Relaxed structures from a DFT study of these cases:
- a parallel bilayer of MoS2 in AbA BcB stacking; under a vertical pressure of 1 GPa, sites lettered from the bottom, anions in capitals
- a parallel bilayer of MoS2 midway between AbA BcB and AbA CaC stacking; under a vertical pressure of 1 GPa, sites lettered from the bottom, anions in capitals
- a parallel bilayer of MoS2 in AbA AbA stacking; under a vertical pressure of 1 GPa, sites lettered from the bottom, anions in capitals
- a parallel bilayer of MoS2 sliding from AbA BcB to AbA CaC stacking; under a vertical pressure of 1 GPa, sites lettered from the bottom, anions in capitals
- a parallel bilayer of MoS2 with its upper layer shifted 1/6 of the cell's long diagonal from AbA AbA stacking; under a vertical pressure of 1 GPa, sites lettered from the bottom, anions in capitals
- a parallel bilayer of MoS2 with its upper layer shifted 5/12 of the cell's long diagonal from AbA AbA stacking; under a vertical pressure of 1 GPa, sites lettered from the bottom, anions in capitals

They can include metastable forms, forms that only their symmetry keeps from distorting, and reference structures, such as a clean host or a free molecule. Many lattices were held, and may come from another functional.

A free-standing sheet (2 Mo and 4 S atoms), relaxed in r2SCAN+rVV10 under a vertical pressure of 1 GPa:
6
Lattice="2.7463 -1.5856 0 2.7463 1.5856 0 0 0 24" pbc="T T F"
S 0 0 7.105
Mo 1.831 0 8.661
S 0 0 10.217
S 0 0 13.783
Mo 1.831 0 15.339
S 0 0 16.895

A free-standing sheet (2 Mo and 4 S atoms), relaxed in r2SCAN+rVV10 with the layers' lateral shift held under a vertical pressure of 1 GPa:
6
Lattice="2.7463 -1.5856 0 2.7463 1.5856 0 0 0 24" pbc="T T F"
S 0.004 0 7.227
Mo 1.831 0 8.782
S 5.489 0 10.339
S 0.919 0 13.661
Mo 2.746 0 15.218
S 0.912 0 16.773

A free-standing sheet (2 Mo and 4 S atoms), relaxed in r2SCAN+rVV10 under a vertical pressure of 1 GPa:
6
Lattice="2.7463 -1.5856 0 2.7463 1.5856 0 0 0 24" pbc="T T F"
S 0 0 7.393
Mo 1.831 0 8.949
S 0 0 10.505
S 1.831 0 13.495
Mo 3.662 0 15.051
S 1.831 0 16.607

A free-standing sheet (2 Mo and 4 S atoms), relaxed in r2SCAN+rVV10 with the layers' lateral shift held under a vertical pressure of 1 GPa:
6
Lattice="2.7463 -1.5856 0 2.7463 1.5856 0 0 0 24" pbc="T T F"
S 5.491 0 7.365
Mo 1.831 0 8.92
S 0.002 0 10.477
S 2.287 0 13.524
Mo 4.12 0 15.079
S 2.29 0 16.635

A free-standing sheet (2 Mo and 4 S atoms), relaxed in r2SCAN+rVV10 with the layers' lateral shift held under a vertical pressure of 1 GPa:
6
Lattice="2.7463 -1.5856 0 2.7463 1.5856 0 0 0 24" pbc="T T F"
S 0 0 7.341
Mo 1.831 0 8.897
S 0 0 10.453
S 2.746 0 13.547
Mo 4.577 0 15.103
S 2.746 0 16.659

A free-standing sheet (2 Mo and 4 S atoms), relaxed in rev-vdW-DF2 under a vertical pressure of 1 GPa:
6
Lattice="2.7394 -1.5816 0 2.7394 1.5816 0 0 0 24" pbc="T T F"
S 0 0 7.111
Mo 1.826 0 8.679
S 0 0 10.249
S 0 0 13.751
Mo 1.826 0 15.321
S 0 0 16.889

A free-standing sheet (2 Mo and 4 S atoms), relaxed in rev-vdW-DF2 with the layers' lateral shift held under a vertical pressure of 1 GPa:
6
Lattice="2.7394 -1.5816 0 2.7394 1.5816 0 0 0 24" pbc="T T F"
S 0.004 0 7.23
Mo 1.827 0 8.799
S 5.475 0 10.368
S 0.917 0 13.632
Mo 2.739 0 15.201
S 0.91 0 16.77

A free-standing sheet (2 Mo and 4 S atoms), relaxed in rev-vdW-DF2 under a vertical pressure of 1 GPa:
6
Lattice="2.7394 -1.5816 0 2.7394 1.5816 0 0 0 24" pbc="T T F"
S 0 0 7.408
Mo 1.826 0 8.975
S 0 0 10.545
S 1.826 0 13.455
Mo 3.653 0 15.024
S 1.826 0 16.592

A free-standing sheet (2 Mo and 4 S atoms), relaxed in rev-vdW-DF2 with the layers' lateral shift held under a vertical pressure of 1 GPa:
6
Lattice="2.7394 -1.5816 0 2.7394 1.5816 0 0 0 24" pbc="T T F"
S 5.477 0 7.378
Mo 1.826 0 8.946
S 0.002 0 10.515
S 2.281 0 13.485
Mo 4.109 0 15.054
S 2.284 0 16.622

A free-standing sheet (2 Mo and 4 S atoms), relaxed in rev-vdW-DF2 with the layers' lateral shift held under a vertical pressure of 1 GPa:
6
Lattice="2.7394 -1.5816 0 2.7394 1.5816 0 0 0 24" pbc="T T F"
S 0 0 7.353
Mo 1.826 0 8.921
S 0 0 10.49
S 2.74 0 13.51
Mo 4.566 0 15.079
S 2.739 0 16.647

A free-standing sheet (2 Mo and 4 S atoms), relaxed in optB86b-vdW under a vertical pressure of 1 GPa:
6
Lattice="2.7376 -1.5805 0 2.7376 1.5805 0 0 0 24" pbc="T T F"
S 0 0 7.107
Mo 1.825 0 8.676
S 0 0 10.246
S 0 0 13.754
Mo 1.825 0 15.324
S 0 0 16.893

A free-standing sheet (2 Mo and 4 S atoms), relaxed in optB86b-vdW with the layers' lateral shift held under a vertical pressure of 1 GPa:
6
Lattice="2.7376 -1.5805 0 2.7376 1.5805 0 0 0 24" pbc="T T F"
S 0.003 0 7.223
Mo 1.826 0 8.792
S 5.471 0 10.362
S 0.916 0 13.638
Mo 2.737 0 15.208
S 0.909 0 16.777

A free-standing sheet (2 Mo and 4 S atoms), relaxed in optB86b-vdW under a vertical pressure of 1 GPa:
6
Lattice="2.7376 -1.5805 0 2.7376 1.5805 0 0 0 24" pbc="T T F"
S 0 0 7.4
Mo 1.825 0 8.968
S 0 0 10.538
S 1.825 0 13.462
Mo 3.65 0 15.032
S 1.825 0 16.601

A free-standing sheet (2 Mo and 4 S atoms), relaxed in optB86b-vdW with the layers' lateral shift held under a vertical pressure of 1 GPa:
6
Lattice="2.7376 -1.5805 0 2.7376 1.5805 0 0 0 24" pbc="T T F"
S 5.473 0 7.37
Mo 1.825 0 8.938
S 0.002 0 10.508
S 2.28 0 13.492
Mo 4.107 0 15.061
S 2.283 0 16.63

A free-standing sheet (2 Mo and 4 S atoms), relaxed in optB86b-vdW with the layers' lateral shift held under a vertical pressure of 1 GPa:
6
Lattice="2.7376 -1.5805 0 2.7376 1.5805 0 0 0 24" pbc="T T F"
S 0 0 7.345
Mo 1.825 0 8.913
S 0 0 10.483
S 2.738 0 13.517
Mo 4.563 0 15.087
S 2.737 0 16.655

A free-standing sheet (2 Mo and 4 S atoms), relaxed in LDA under a vertical pressure of 1 GPa:
6
Lattice="2.7023 -1.5602 0 2.7023 1.5602 0 0 0 24" pbc="T T F"
S 0 0 7.146
Mo 1.802 0 8.701
S 0 0 10.256
S 0 0 13.744
Mo 1.802 0 15.299
S 0 0 16.854

A free-standing sheet (2 Mo and 4 S atoms), relaxed in LDA with the layers' lateral shift held under a vertical pressure of 1 GPa:
6
Lattice="2.7023 -1.5602 0 2.7023 1.5602 0 0 0 24" pbc="T T F"
S 0.003 0 7.281
Mo 1.802 0 8.835
S 5.401 0 10.391
S 0.904 0 13.609
Mo 2.702 0 15.165
S 0.898 0 16.719

A free-standing sheet (2 Mo and 4 S atoms), relaxed in LDA under a vertical pressure of 1 GPa:
6
Lattice="2.7023 -1.5602 0 2.7023 1.5602 0 0 0 24" pbc="T T F"
S 0 0 7.497
Mo 1.802 0 9.05
S 0 0 10.607
S 1.802 0 13.393
Mo 3.603 0 14.949
S 1.802 0 16.504

A free-standing sheet (2 Mo and 4 S atoms), relaxed in LDA with the layers' lateral shift held under a vertical pressure of 1 GPa:
6
Lattice="2.7023 -1.5602 0 2.7023 1.5602 0 0 0 24" pbc="T T F"
S 5.402 0 7.459
Mo 1.801 0 9.013
S 0.002 0 10.57
S 2.25 0 13.431
Mo 4.054 0 14.987
S 2.253 0 16.541

A free-standing sheet (2 Mo and 4 S atoms), relaxed in LDA with the layers' lateral shift held under a vertical pressure of 1 GPa:
6
Lattice="2.7023 -1.5602 0 2.7023 1.5602 0 0 0 24" pbc="T T F"
S 5.404 0 7.429
Mo 1.802 0 8.983
S 0.001 0 10.539
S 2.703 0 13.461
Mo 4.504 0 15.017
S 2.702 0 16.571

A free-standing sheet (2 Mo and 4 S atoms), relaxed in r2SCAN+rVV10 with the layers' lateral shift held under a vertical pressure of 1 GPa:
6
Lattice="2.7463 -1.5856 0 2.7463 1.5856 0 0 0 24" pbc="T T F"
S 2.746 1.582 7.293
Mo 1.831 -0.001 8.848
S 2.746 -1.581 10.405
S 2.746 0.392 13.595
Mo 4.577 0.397 15.152
S 2.746 0.4 16.707
